Relaxed surfaces of Ag6TeO8 (R-3)

Miller indices refer to the conventional cell with roughly a = 9.1 Å, c = 9.3 Å. A slab's termination, or an adsorbate's site, needn't be the most stable one. Unless it was free, the lattice is the bulk crystal's, which may come from another functional.

A (3-1-21) slab (48 Ag, 64 O and 8 Te atoms), relaxed in r2SCAN with the first 50 atoms held:
120
Lattice="5.9678 0 0 -2.0047 25.1698 0 0 0 25.4942" pbc="T T F"
Ag 4.142 1.029 11.031
O -0.02 11.415 11.048
Ag 0.156 13.614 11.031
O 1.962 24 11.048
O 4.8 3.185 11.181
O 3.306 7.348 11.159
Ag 4.432 9.454 11.207
O 0.814 15.77 11.181
O -0.68 19.933 11.159
Ag 0.446 22.039 11.207
Ag 2.856 4.175 11.514
O 2.489 10.444 11.539
Ag -1.13 16.76 11.514
O -1.497 23.029 11.539
O 3.983 6.28 11.562
O -0.004 18.865 11.562
Ag 1.165 0.014 11.689
O 1.341 2.213 11.672
Ag 3.146 12.599 11.689
O 3.322 14.798 11.672
O 0.82 4.84 12.23
O 2.802 17.424 12.23
Ag 1.31 7.907 12.344
Ag 3.291 20.492 12.344
Te 0 3.143 12.747
Te 1.982 15.728 12.747
Ag 0.672 10.964 13.151
Ag 2.653 23.549 13.151
O 5.148 1.447 13.264
O 1.161 14.032 13.264
O 4.627 4.073 13.822
Ag 4.803 6.272 13.805
O 0.641 16.658 13.822
Ag 0.817 18.857 13.805
O 1.985 0.006 13.932
O 3.967 12.591 13.932
Ag 3.111 2.112 13.98
O -0.508 8.428 13.955
Ag -0.875 14.696 13.98
O 1.474 21.013 13.955
O 1.168 3.101 14.313
Ag 3.517 9.417 14.287
O 4.643 11.523 14.336
O 3.15 15.686 14.313
Ag -0.469 22.002 14.287
O 0.657 24.108 14.336
O 2.001 7.456 14.446
O 3.983 20.041 14.446
Ag 1.825 5.257 14.463
Ag 3.807 17.842 14.463
O 3.311 1.543 6.852
O 3.038 2.774 7.103
Te 0.757 5.099 7.17
O 1.581 15.702 7.492
O 0.16 3.448 7.784
O 4.623 15.433 7.762
Ag 3.075 16.938 8.035
Ag 0.134 16.939 8.129
Ag 4.597 0.548 8.216
O -0.467 6.125 8.193
O 2.244 5.359 8.283
Ag -0.474 8.331 8.296
O 1.573 18.476 8.283
Ag 1.57 20.662 8.401
O 0.112 10.462 8.455
O 2.034 22.971 8.478
Ag 1.696 13.94 8.558
O 4.59 14.409 8.561
Ag 2.464 7.438 8.764
O -1.394 18.044 8.825
Ag -1.402 20.081 8.789
Ag 4.007 3.934 8.945
Ag 4.25 11.51 8.923
O -1.315 22.136 8.932
Ag 0.199 24.061 8.887
O 2.685 9.498 8.985
O -1.882 24.732 9.373
O 2.208 12.123 9.461
Ag 0.967 2.72 9.62
Te 1.331 10.446 9.939
Te 3.294 23.015 9.942
Ag 0.117 5.738 10.358
Ag 2.019 18.175 10.373
O 0.477 8.773 10.562
O 2.477 21.35 10.562
O 1.504 10.099 14.932
O 3.467 22.691 14.932
Ag -0.037 0.697 15.121
Ag 1.865 13.135 15.136
Te 0.651 8.426 15.555
Te 2.651 21.026 15.552
Ag 1.014 16.15 15.874
O -0.227 6.749 16.033
O 1.859 19.309 16.121
O -0.703 9.374 16.509
Ag 3.946 14.939 16.55
Ag 3.7 7.361 16.572
Ag -0.222 19.98 16.608
O 1.291 21.905 16.562
O 3.375 0.827 16.67
Ag -0.482 11.434 16.732
Ag 1.378 23.96 16.706
O 3.359 4.461 16.934
Ag 0.286 4.932 16.936
O 1.869 8.409 17.039
O 3.91 21.07 17.016
Ag -1.593 23.379 17.094
O 0.408 0.395 17.211
Ag 2.457 10.541 17.198
O -0.262 13.512 17.216
O 2.45 12.746 17.299
Ag 3.352 18.323 17.279
Ag 1.847 1.932 17.366
Ag 4.874 1.934 17.459
O 3.326 3.438 17.732
O 1.823 15.423 17.71
O 0.4 3.169 18.002
Te 1.228 13.772 18.325
O -1.053 16.1 18.392
O -1.329 17.33 18.644

A (12-32) slab (60 Ag, 80 O and 10 Te atoms), relaxed in r2SCAN:
150
Lattice="12.7399 0 0 4.0331 13.3257 0 0 0 26.5384" pbc="T T F"
O 6.55 2.745 7.613
O 14.936 9.408 7.613
O 4.006 6.459 7.732
O 12.393 13.122 7.733
Ag 7.354 4.656 7.771
Ag 15.74 11.319 7.771
Ag 0.912 1.619 7.941
O 10.885 5.071 7.94
O 8.011 6.597 7.928
Ag 9.298 8.282 7.941
O 6.532 11.734 7.94
O 16.397 13.26 7.928
O 5.656 0.352 8.015
O 14.043 7.015 8.015
Ag 4.043 1.82 8.24
Ag 12.429 8.483 8.24
Ag 10.659 1.023 8.44
Te 7.345 1.215 8.368
O 11.802 4.361 8.368
Ag 6.305 7.686 8.44
Te 2.991 7.877 8.368
O 7.449 11.024 8.368
O 8.94 2.237 8.78
O 4.586 8.9 8.78
O 2.257 3.025 8.894
O 10.643 9.688 8.894
Ag 4.042 4.802 9.17
Ag 12.429 11.465 9.17
Ag 13.818 5.551 9.542
Ag 9.465 12.214 9.543
Ag 9.332 6.029 9.68
Ag 4.978 12.692 9.68
O 7.078 0.941 10.259
Ag 7.927 3.701 10.296
O 2.724 7.604 10.259
Ag 3.573 10.364 10.296
O 3.061 0.916 10.449
O 11.447 7.578 10.449
Ag 11.37 3.028 10.503
O 5.693 6.084 10.531
Ag 7.016 9.691 10.503
O 14.079 12.747 10.531
O 13.15 1.721 10.565
O 8.797 8.383 10.565
Te 2.148 2.561 10.8
Te 10.534 9.223 10.8
Ag 5.464 2.218 10.858
Ag 13.851 8.88 10.858
O 3.825 3.56 11.056
O 12.212 10.222 11.056
O 13.958 4.245 11.216
O 6.669 5.53 11.199
O 9.604 10.908 11.216
O 15.055 12.193 11.199
O 9.952 4.541 11.444
O 5.598 11.204 11.443
Ag 8.897 1.111 11.595
Ag 4.544 7.774 11.595
Ag 11.633 6.205 12.125
Ag 7.28 12.868 12.124
Ag 0.145 0.395 12.266
Ag 8.532 7.058 12.266
Ag 2.833 5.297 12.44
Ag 11.22 11.96 12.44
O 2.034 2.154 12.719
O 7.925 3.115 12.721
O 10.421 8.817 12.719
O 3.572 9.778 12.721
O 10.529 2.257 12.758
O 6.175 8.92 12.758
O 4.968 0.894 12.934
O 13.354 7.557 12.934
Ag 6.158 4.352 13.18
Ag 14.545 11.014 13.18
Te 9.635 3.908 13.269
Te 5.282 10.571 13.269
Ag 13.112 3.465 13.358
Ag 8.759 10.128 13.358
O 5.916 0.259 13.604
O 14.302 6.922 13.604
O 11.345 4.701 13.818
O 8.741 5.559 13.78
O 4.496 5.662 13.819
O 6.992 11.364 13.818
O 4.388 12.222 13.78
O 12.882 12.325 13.819
Ag 3.697 2.519 14.098
Ag 12.083 9.182 14.098
Ag 10.738 0.758 14.272
Ag 6.385 7.421 14.272
Ag 7.637 1.611 14.414
Ag 3.284 8.274 14.414
Ag 1.986 0.042 14.944
Ag 10.372 6.705 14.944
O 9.318 3.276 15.095
O 4.965 9.938 15.095
O 12.602 2.286 15.34
O 5.312 3.571 15.322
O 8.248 8.949 15.34
O 13.699 10.234 15.322
O 2.705 4.257 15.482
O 11.092 10.92 15.482
Te 4.382 5.256 15.738
Ag 13.806 5.599 15.68
Te 12.769 11.919 15.738
Ag 9.452 12.262 15.68
O 0.837 1.732 16.008
Ag 7.9 4.788 16.035
O 6.12 6.096 15.973
O 9.224 8.395 16.008
Ag 3.547 11.451 16.035
O 14.507 12.758 15.973
O 7.823 0.238 16.089
O 3.47 6.901 16.089
Ag 11.344 4.115 16.243
Ag 6.99 10.778 16.242
O 3.806 0.212 16.279
O 12.192 6.875 16.28
Ag 9.938 1.787 16.859
Ag 5.585 8.45 16.859
Ag 5.452 2.266 16.996
Ag 13.838 8.928 16.996
Ag 2.488 3.014 17.368
Ag 10.875 9.677 17.369
O 4.273 4.791 17.644
O 12.66 11.454 17.644
O 10.33 5.579 17.758
O 5.977 12.242 17.758
Ag 0.225 0.13 18.098
Ag 8.611 6.793 18.098
O 7.468 3.455 18.17
Te 11.925 6.602 18.17
O 3.114 10.118 18.17
Te 7.572 13.265 18.17
Ag 2.487 5.996 18.298
Ag 10.874 12.659 18.298
O 5.227 0.801 18.524
O 13.614 7.464 18.524
O 11.259 1.22 18.611
O 8.385 2.745 18.598
Ag 5.619 6.197 18.597
O 6.906 7.882 18.611
O 4.032 9.408 18.599
Ag 14.005 12.86 18.597
O 2.524 1.357 18.806
Ag 11.916 3.16 18.768
O 10.91 8.02 18.806
Ag 7.563 9.823 18.768
O 12.72 5.071 18.926
O 8.367 11.734 18.926

A (3-2-12) slab (60 Ag, 80 O and 10 Te atoms), relaxed in r2SCAN:
150
Lattice="12.7399 0 0 -4.0331 13.3257 0 0 0 25.3107" pbc="T T F"
O 6.531 6.069 6.95
O -1.853 12.731 6.95
O 5.281 1.184 7.097
O 9.635 7.847 7.096
Ag 7.348 1.207 7.417
Ag -1.037 7.869 7.417
O 9.447 1.11 7.5
O 12.037 1.758 7.455
O 1.061 7.772 7.501
O 3.651 8.422 7.455
Ag 5.456 3.285 7.656
O 5.677 5.498 7.701
Ag -2.929 9.947 7.656
O -2.708 12.161 7.7
Ag 9.456 5.841 7.776
Ag 3.238 6.333 7.805
Ag 1.07 12.504 7.776
Ag 7.592 12.995 7.805
Ag 3.193 1.335 7.914
Ag 0.824 4.122 7.904
Ag 7.547 7.997 7.913
Ag 5.177 10.784 7.904
Te 10.443 2.633 8.013
O 8.878 3.733 7.976
O 11.427 4.303 8.008
Te 2.057 9.296 8.013
O 0.492 10.396 7.976
O 3.04 10.966 8.008
O 2.994 4.219 8.263
O 7.348 10.881 8.262
Ag 0.181 1.915 9.898
O 2.358 2.08 9.874
O 10.64 2.289 9.867
Ag 7.567 3.404 9.851
Ag 4.534 8.578 9.898
O 6.712 8.743 9.873
O 2.254 8.952 9.867
Ag -0.819 10.066 9.852
O 4.896 3.155 9.976
O 9.25 9.817 9.975
O 7.906 1.076 10.175
Te 3.084 3.856 10.19
O -0.48 7.739 10.175
Te 7.437 10.518 10.189
Ag 10 0.155 10.3
Ag 4.667 0.91 10.275
Ag 11.108 4.746 10.29
Ag 1.614 6.818 10.301
Ag 9.021 7.573 10.274
Ag 2.722 11.409 10.29
O 1.301 4.592 10.455
O 3.789 5.669 10.523
Ag 5.945 5.862 10.498
O 5.655 11.255 10.453
O 8.143 12.332 10.522
Ag -2.441 12.524 10.498
O 8.118 5.601 10.75
O 6.952 0.376 10.762
O -1.435 7.038 10.762
O -0.268 12.264 10.75
O 3.259 3.486 12.11
O 7.612 10.148 12.11
O 0.324 2.16 12.304
Ag 5.491 3.331 12.278
O 10.172 4.513 12.301
O 4.678 8.823 12.304
Ag -2.895 9.994 12.278
O 1.785 11.176 12.302
O 7.676 3.418 12.359
O -0.711 10.08 12.36
Ag 9.836 2.306 12.595
Ag 0.602 4.522 12.557
Ag 1.449 8.969 12.595
Ag 4.956 11.185 12.556
Ag 2.583 1.452 12.716
Te 8.387 5.211 12.655
Ag 6.937 8.115 12.716
Te 0 11.874 12.656
Ag 3.431 5.9 12.755
Ag 7.785 12.563 12.754
O 4.744 0.341 12.951
Ag 6.928 0.428 13.032
O 12.096 1.599 13.007
O 6.601 5.908 13.009
O 9.098 7.004 12.951
Ag -1.458 7.091 13.032
O 3.709 8.262 13.007
O -1.785 12.571 13.009
O 9.161 0.273 13.2
O 0.774 6.936 13.201
O 5.468 3.383 14.549
O -2.919 10.046 14.549
O 8.655 4.821 14.56
O 0.268 11.483 14.561
Ag 10.828 4.56 14.813
O 0.244 4.753 14.788
Ag 2.441 11.223 14.813
O 4.598 11.416 14.787
O 2.732 5.83 14.857
O 7.085 12.493 14.856
Ag 7.753 2.849 15.036
Ag 2.419 3.604 15.011
Ag 5.665 5.676 15.02
Ag -0.634 9.512 15.037
Ag 6.772 10.266 15.01
Ag -2.721 12.338 15.021
O 4.514 2.683 15.135
Te 0.949 6.566 15.122
O 8.867 9.346 15.135
Te 5.303 13.229 15.121
O 7.524 0.604 15.335
O -0.863 7.267 15.336
O 1.78 1.47 15.444
O 10.061 1.679 15.437
Ag -0.501 1.844 15.412
O 6.133 8.132 15.444
O 1.674 8.342 15.438
Ag 3.852 8.507 15.412
Ag 4.853 0.355 15.46
Ag 9.205 7.018 15.459
O 1.038 6.203 17.048
O 5.392 12.866 17.048
O 3.542 0.026 17.335
Te 1.977 1.126 17.298
O 5.346 6.119 17.302
O 7.895 6.689 17.335
Te 6.33 7.789 17.297
O -3.04 12.782 17.303
Ag 9.227 2.424 17.397
Ag 3.209 6.301 17.407
Ag 0.84 9.087 17.398
Ag 7.563 12.963 17.406
Ag 0.795 4.089 17.506
Ag 7.317 4.581 17.534
Ag 5.148 10.752 17.505
Ag -1.07 11.243 17.534
O 11.095 4.924 17.611
O 2.71 11.586 17.61
Ag 6.963 0.474 17.654
Ag -1.424 7.138 17.655
O 2.973 2.649 17.81
O 7.325 9.313 17.81
O 0.383 2 17.856
Ag 5.071 2.552 17.894
O 4.736 8.663 17.856
Ag 9.424 9.216 17.893
O 7.139 2.575 18.214
O -1.249 9.238 18.214
O 10.239 4.354 18.361
O 1.855 11.016 18.361

A (4-3-11) slab (36 Ag, 48 O and 6 Te atoms, net moment 1.6 μB), relaxed in r2SCAN with the first 35 atoms held:
90
Lattice="7.959 0 0 -1.9984 12.5822 0 0 0 26.4995" pbc="T T F"
Ag 0.773 1.604 10.979
Ag 4.306 11.943 10.975
O 3.589 2.229 11.369
O 3.089 6.636 11.36
Ag 3.115 4.381 11.476
Te 4.97 7.077 11.651
Ag -1.133 9.773 11.826
O -1.108 7.518 11.941
O -1.608 11.925 11.933
Ag 5.634 2.212 12.327
Ag 1.208 12.55 12.322
O 5.231 5.293 12.403
O 1.993 9.429 12.539
O 0.979 10.23 12.842
O -0.261 1.784 12.979
Ag -0.664 4.866 13.055
Ag 1.764 7.11 13.059
O 4.58 7.734 13.449
O 4.079 12.141 13.44
Ag 4.105 9.886 13.556
Te 0 0 13.731
Ag 1.856 2.696 13.906
O 1.881 0.441 14.021
O 1.381 4.848 14.013
Ag 4.197 5.473 14.402
Ag 6.625 7.717 14.407
O 6.221 10.798 14.483
O 4.982 2.352 14.62
O 3.968 3.153 14.922
Ag 4.753 0.033 15.139
O 0.73 7.29 15.059
Ag 0.326 10.371 15.135
O 7.569 0.657 15.529
O 7.068 5.064 15.52
Ag 7.094 2.809 15.636
O -0.259 3.689 7.298
O -0.878 7.822 7.542
Ag -0.746 5.685 7.57
Te 0.968 8.574 7.584
Ag 6.314 2.262 7.673
O 4.633 0.897 7.876
Ag 5.09 8.557 7.948
Ag 2.84 11.357 7.934
O 3.004 9.252 7.973
Ag 1.613 3.449 8.118
O 1.503 6.852 8.154
O 6.069 10.894 8.528
O 5.231 11.824 8.708
O 3.598 3.309 8.833
Ag 3.464 6.433 8.836
O 2.128 1.001 9.305
O 0.643 9.236 9.369
Ag 0.231 11.392 9.44
Te 3.958 1.578 9.555
Ag 5.751 4.288 9.774
O 5.839 2.102 9.946
O 5.384 6.417 9.871
Ag 0.157 6.939 10.16
Ag 2.705 9.259 10.307
O 2.275 12.386 10.387
O 1.02 3.888 10.525
O 0.008 4.685 10.806
O 4.73 8.88 10.993
Te 1.001 5.492 15.799
Ag 2.864 8.279 15.894
O 2.858 6.004 16.032
O 2.313 10.499 16.199
Ag 2.008 0.756 16.306
Ag 5.16 11.028 16.484
O 1.343 3.727 16.565
O 6.031 7.851 16.635
O 5.038 8.71 16.869
Ag 5.676 5.741 17.215
Ag 3.409 3.609 17.253
O 0.586 6.068 17.648
Ag 5.473 1.538 17.726
O 5.474 3.65 17.71
Ag 0.398 8.228 17.783
O 0.238 10.362 17.937
O 3.76 11.988 17.918
Te 2.035 11.13 17.992
O 3.237 0.254 18.104
Ag -0.228 3.947 18.387
Ag 2.609 6.002 18.527
Ag -1.143 11.939 18.579
O 4.617 6.465 18.85
Ag 3.811 8.382 18.984
O 7.275 1.971 19.361
O 2.543 10.021 19.371
O 0.307 1.195 19.61

A (4-3-11) slab (36 Ag, 48 O and 6 Te atoms, net moment 2 μB), relaxed in r2SCAN with the first 33 atoms held:
90
Lattice="7.959 0 0 -1.9984 12.5822 0 0 0 26.8763" pbc="T T F"
O 5.231 2.149 11.436
Ag 1.208 9.406 11.356
Ag 3.636 11.65 11.36
O 1.993 6.285 11.573
O 0.979 7.086 11.876
O 5.7 11.223 12.012
Ag 7.295 1.722 12.088
Ag 1.764 3.966 12.093
O 4.58 4.59 12.482
O 4.079 8.997 12.474
Ag 4.105 6.742 12.589
Te 5.961 9.438 12.764
Ag -0.143 12.135 12.94
O 1.381 1.704 13.046
O -0.117 9.879 13.055
Ag 4.197 2.329 13.436
Ag 6.625 4.573 13.44
O 6.221 7.654 13.516
O 2.983 11.79 13.653
O 3.968 0.009 13.956
O 0.73 4.146 14.093
Ag 0.326 7.227 14.168
Ag 2.754 9.471 14.173
O 7.068 1.92 14.554
O 5.57 10.095 14.563
Ag 5.096 12.247 14.669
Te 0.991 2.361 14.844
Ag 2.846 5.058 15.02
O 2.872 2.802 15.135
O 2.371 7.21 15.126
Ag 5.188 7.834 15.516
Ag -0.343 10.078 15.52
O 1.251 0.577 15.596
O 4.36 7.347 6.079
O 4.339 6.485 6.937
O 1.48 11.873 7.259
Ag 2.128 0.898 7.543
O 1.279 2.824 7.577
Ag 3.267 3.319 7.966
O 0.455 5.683 8.417
Ag 6.222 5.938 8.371
Ag 0.395 7.784 8.717
O 2.725 9.079 8.705
O 0.24 9.914 8.721
Te 1.958 10.8 8.683
Ag 5.472 1.133 8.782
O 5.266 3.279 8.83
O 3.705 11.6 8.885
Ag 0.167 3.645 9.086
Ag 2.456 5.766 9.178
O 0.846 0.716 9.611
O -0.118 1.597 9.819
Ag 4.518 8.861 9.818
Ag -1.437 10.977 9.789
O 4.514 5.661 9.899
O 1.524 11.524 10.432
O 3.056 3.38 10.487
Ag 3.066 1.133 10.584
Te 4.92 3.914 10.651
O 6.834 4.346 10.777
O 6.35 8.74 10.99
Ag 6.777 6.572 11.05
O 5.845 4.735 15.676
O 4.862 5.546 16.009
O 1.714 9.68 16.063
Ag 3.287 0.211 16.164
Ag 5.791 2.523 16.324
Ag 0.135 5.214 16.46
O 0.139 7.407 16.542
O 0.54 3.074 16.591
Te 1.999 7.921 16.962
Ag 3.757 10.67 17.045
O 5.305 0.259 17.111
O 3.864 8.47 17.155
Ag 2.426 3.13 17.689
O 2.392 6.206 17.806
O -1.258 10.108 17.772
O 5.811 11.002 18.056
O 4.415 2.664 18.313
Ag 6.53 7.881 18.253
O 2.907 0.256 18.401
Ag 0.79 0.9 18.434
Ag 4.425 5.984 18.498
Ag 1.14 10.739 18.496
O 1.41 8.653 18.605
Te 4.948 0.944 18.892
O 6.778 1.671 18.944
Ag 6.666 3.834 18.943
Ag 0.585 5.969 19.083
O 6.384 5.902 19.319

A (10-10) slab (48 Ag, 64 O and 8 Te atoms, net moment 1.1 μB), relaxed in r2SCAN with the first 46 atoms held:
120
Lattice="12.7399 0 0 0.3203 12.7359 0 0 0 24.6705" pbc="T T F"
O 10.008 5.573 10.471
O 3.799 11.941 10.471
Ag 1.444 3.232 10.67
O 3.643 3.391 10.728
O 11.952 3.58 10.672
Ag 7.974 9.6 10.67
O 10.173 9.759 10.728
O 5.742 9.948 10.672
O 4.213 5.972 11.431
O 12.522 6.161 11.375
Ag 1.981 6.32 11.433
O 10.743 12.34 11.431
O 6.312 12.529 11.375
Ag 8.512 12.688 11.433
O 6.157 3.979 11.632
O 12.687 10.346 11.632
Ag 9.263 3.923 11.731
Ag 3.053 10.291 11.731
Ag 3.818 0.797 12.037
Ag 10.348 7.165 12.037
O 0.613 0.598 12.335
O 1.563 1.525 12.335
Te 4.353 4.245 12.335
O 7.143 6.966 12.335
O 8.094 7.893 12.335
Te 10.884 10.613 12.335
Ag 11.098 1.326 12.634
Ag 4.889 7.694 12.634
Ag 12.184 4.567 12.939
Ag 5.974 10.935 12.939
O 2.55 4.512 13.039
O 9.08 10.88 13.039
Ag 6.725 2.171 13.238
O 4.494 2.519 13.239
Ag 0.515 8.539 13.238
O 11.024 8.887 13.239
O 8.925 2.33 13.296
O 2.715 8.698 13.296
O 5.063 5.1 13.943
O 11.594 11.468 13.943
O 9.495 4.91 13.999
Ag 7.263 5.259 14.001
O 3.285 11.278 13.999
Ag 1.053 11.626 14.001
O 11.438 2.917 14.2
O 5.228 9.285 14.2
O 1.499 1.259 6.925
Te 12.54 0.156 7.209
O 9.022 8.573 7.716
O 11.013 12.091 7.67
Ag 10.263 10.181 7.819
O 0.929 11.328 7.841
Ag 1.096 3.13 7.85
Ag 7.082 9.498 7.871
Ag 3.237 0.992 8.005
Ag 2.987 10.991 7.983
O 4.253 6.909 8.195
O 5.076 10.708 8.174
O 10.91 4.343 8.271
Ag 8.74 4.487 8.317
Ag 2.357 6.289 8.526
Ag 9.051 0.119 8.72
O 5.121 0.673 8.861
O 12.558 0.994 8.943
Ag 4.602 4.939 8.918
O 0.765 5.009 8.864
O 11.518 7.028 8.883
O 6.717 4.501 8.956
Ag 9.421 7.182 9.087
O 7.48 11.472 9.163
Ag 10.801 1.982 9.459
O 7.467 7.327 9.513
Ag 5.047 8.295 9.499
O 1.578 8.332 9.6
Te 11.786 5.262 9.682
O 2.451 9.292 9.697
Te 5.633 11.702 9.732
O 7.899 1.657 9.756
O 8.845 2.657 9.852
Ag 5.77 2.419 9.964
Ag 12.167 8.864 9.99
Ag 0.487 11.993 10.291
Ag 6.909 5.708 10.582
Ag 8.328 9.15 14.088
Ag 2.01 2.865 14.379
Ag 3.07 5.995 14.68
Ag 9.467 12.44 14.706
O 6.392 12.201 14.818
O 7.017 0.466 14.915
Te 9.604 3.157 14.939
O 12.786 5.566 14.974
Te 3.451 9.596 14.988
O 0.919 6.526 15.071
Ag 4.116 0.141 15.211
Ag 10.19 6.564 15.172
O 7.77 7.531 15.158
O 7.757 3.387 15.508
Ag 5.816 7.677 15.584
O 2.358 1.129 15.728
O 8.52 10.358 15.715
O 9.796 1.449 15.809
O 3.719 7.831 15.787
O 1.732 9.85 15.807
Ag 10.635 9.919 15.753
Ag 5.866 2.004 15.951
Ag 12.88 8.57 16.145
Ag 6.497 10.371 16.353
O 4.326 10.516 16.4
O 10.16 4.151 16.497
O 10.984 7.949 16.475
Ag 11.68 1.13 16.666
Ag 12.25 3.867 16.687
O 1.568 3.53 16.83
Ag 8.155 5.361 16.8
Ag 1.401 11.729 16.82
Ag 4.974 4.678 16.852
O 4.224 2.768 17
O 6.215 6.286 16.955
Te 2.376 1.967 17.462
O 0.678 0.864 17.746
